Relaxed structures: GaSb/In0.5625Al0.4375As on In0.875Al0.125As(001)

Each layer is strained to the substrate's lattice, and an alloy is one quasirandom cell.

Bulk In0.5625Al0.4375As, strained in its (001) plane (7 Al, 16 As and 9 In atoms), relaxed in r2SCAN+rVV10:
32
Lattice="8.5334 0 0 0 8.5334 0 0 0 11.4869" pbc="T T T"
Al 4.302 4.299 0.765
In 8.498 4.3 0.772
In 4.303 8.496 0.775
In 8.495 8.492 0.78
As 2.232 4.381 2.129
As 6.299 4.268 2.245
As 2.133 8.426 2.272
As 6.397 0 2.387
In 2.149 2.185 3.616
Al 6.383 2.183 3.626
Al 2.15 6.351 3.606
Al 6.383 6.353 3.616
As -0.001 6.286 4.909
As 4.266 6.299 4.937
As 8.424 2.24 5.023
As 4.377 2.231 5.052
Al 4.298 4.301 6.404
Al 8.501 4.299 6.398
In 4.301 8.497 6.41
In 8.494 8.496 6.405
As 2.134 4.269 7.667
As 6.399 4.383 7.782
As 2.14 0.004 7.87
As 6.388 8.431 7.986
In 2.156 2.195 9.306
In 6.381 2.193 9.309
In 2.155 6.344 9.303
Al 6.385 6.351 9.305
As 8.427 6.386 10.68
As 0.003 2.137 10.798
As 4.38 6.286 10.769
As 4.268 2.24 10.885

A superlattice of the two layers (11 Al, 24 As, 24 Ga, 13 In and 24 Sb atoms), relaxed in r2SCAN:
96
Lattice="8.5334 0 0 0 8.5334 0 0 0 35.7748" pbc="T T T"
Ga 8.515 8.517 0.729
Ga 4.281 4.282 0.773
Ga 8.516 4.281 0.755
Ga 4.28 8.518 0.775
Sb 2.121 0.002 2.281
Sb 2.127 4.265 2.289
Sb 6.403 4.285 2.325
Sb 6.409 8.516 2.316
Ga 2.128 2.133 3.833
Ga 6.405 2.133 3.839
Ga 2.128 6.401 3.83
Ga 6.404 6.402 3.873
Sb 0.001 2.133 5.389
Sb 4.265 2.131 5.382
Sb 0.01 6.401 5.399
Sb 4.256 6.402 5.392
Ga 0.003 0.002 6.938
Ga 4.264 0.002 6.936
Ga 0.003 4.265 6.936
Ga 4.264 4.264 6.934
Sb 2.133 0.001 8.484
Sb 6.401 -0.001 8.479
Sb 2.131 4.266 8.485
Sb 6.403 4.267 8.481
Ga 2.13 2.132 10.028
Ga 6.405 2.132 10.027
Ga 2.13 6.401 10.031
Ga 6.405 6.401 10.03
Sb 0.003 2.126 11.581
Sb 4.266 2.135 11.561
Sb 0.001 6.407 11.587
Sb 4.267 6.399 11.568
Ga 4.265 0.004 13.103
Ga 0.004 4.263 13.12
Ga 4.265 4.263 13.109
Ga 0.003 0.004 13.151
Sb 2.16 0.003 14.68
Sb 6.376 0.012 14.668
Sb 2.14 4.263 14.664
Sb 6.396 4.256 14.651
Ga 2.161 2.14 16.229
Ga 6.376 2.141 16.228
Ga 2.162 6.393 16.217
Ga 6.375 6.394 16.181
Sb 0.002 2.111 17.721
Sb 8.518 6.421 17.68
Sb 4.269 2.209 17.816
Sb 4.288 6.324 17.776
In 8.51 4.284 19.425
Al 4.286 4.286 19.461
In 4.29 8.515 19.489
In 8.509 8.513 19.501
As 2.221 4.364 20.833
As 6.31 4.266 20.916
As 2.135 8.441 21.006
As 6.396 0.004 21.089
Al 6.385 2.186 22.325
Al 2.148 6.347 22.307
Al 6.386 6.35 22.309
In 2.147 2.189 22.352
As 4.269 6.294 23.634
As 8.53 6.282 23.612
As 8.414 2.242 23.738
As 4.387 2.233 23.763
Al 4.301 4.302 25.111
Al 8.498 4.301 25.106
In 4.304 8.492 25.118
In 8.491 8.492 25.117
As 2.134 4.27 26.37
As 6.399 4.385 26.488
As 2.14 0.005 26.583
As 6.387 8.43 26.704
In 2.156 2.203 28.02
In 6.382 2.201 28.024
In 2.155 6.339 28.015
Al 6.384 6.344 28.015
As 8.424 6.368 29.392
As 0.003 2.151 29.518
As 4.383 6.271 29.478
As 4.269 2.252 29.603
In 4.306 8.491 30.949
Al 4.303 4.303 30.991
In 8.493 4.303 31.006
In 8.49 8.485 30.955
As 2.236 4.391 32.365
As 2.134 8.412 32.426
As 6.292 4.272 32.498
As 6.395 8.53 32.56
In 2.152 2.15 33.782
Al 6.378 2.147 33.833
Al 2.153 6.386 33.82
Al 6.378 6.387 33.838
As 0 6.381 35.133
As 4.354 2.13 35.249
As 8.444 2.148 35.203
As 4.264 6.403 35.179
